Computed properties of BeLu2P2S (P-6m2)

BeLu2P2S was modelled from BeSc2P2Se (P-6m2; itself a randomly generated crystal) by replacing Se by S, then replacing Sc by Lu.

Structure relaxed by r2SCAN in the program VASP. Also run on that structure: the hybrid HSE06 (VASP). Relaxed separately: PBE (VASP).

Computing times, on virtual CPUs of a shared server
Method | k-points | One run
r2SCAN (VASP) | 8×8×3 | not given
r2SCAN (GPAW) | 8×8×3 | 5.8 min on 2 CPUs
PBE (VASP) | 8×8×3 | not given
rSCAN (GPAW) | 8×8×3 | 6.4 min on 2 CPUs
HSE06 (VASP) | 5×5×2 | not given
One run is the wall time to compute the 6-atom cell from scratch, at fixed geometry with those k-points, plus any analysis of its bands, orbitals and charges, which differs between methods.

A machine-learned potential finds that this structure, once disturbed, distorts and gains at least 136 meV per atom. The formation energy's elemental references include orthorhombic P and the S8 molecule.

Band gap (eV): r2SCAN gives 1.22, HSE06 gives 1.65, PBE gives 0.91
Formation energy (eV/atom): r2SCAN gives −1.193, PBE gives −0.976
Volume per atom (Å³): r2SCAN gives 23.60, PBE gives 23.87
Harmonic-mean electron mass (m_e): r2SCAN gives 0.569, PBE gives 0.563
Harmonic-mean hole mass (m_e): r2SCAN gives 0.43, PBE gives 0.40
Highest TO phonon at Γ (cm⁻¹): PBE gives 915

In r2SCAN the gap is indirect; the conduction edge is mainly Lu d.

At 0 K, PBE finds it unstable against strain.

The crystal is hexagonal (P-6m2). Its primitive cell in extended XYZ format, in Å:
6
Lattice="4.0274 0 0 -2.0137 3.4878 0 0 0 10.0791" pbc="T T T"
Be 2.014 1.163 5.04
P 2.014 1.163 3.068
P 2.014 1.163 7.011
Lu 0 2.325 1.808
Lu 0 2.325 8.271
S 0 0 0

Lu has 3 P at 2.64 and 3 S at 2.95 Å.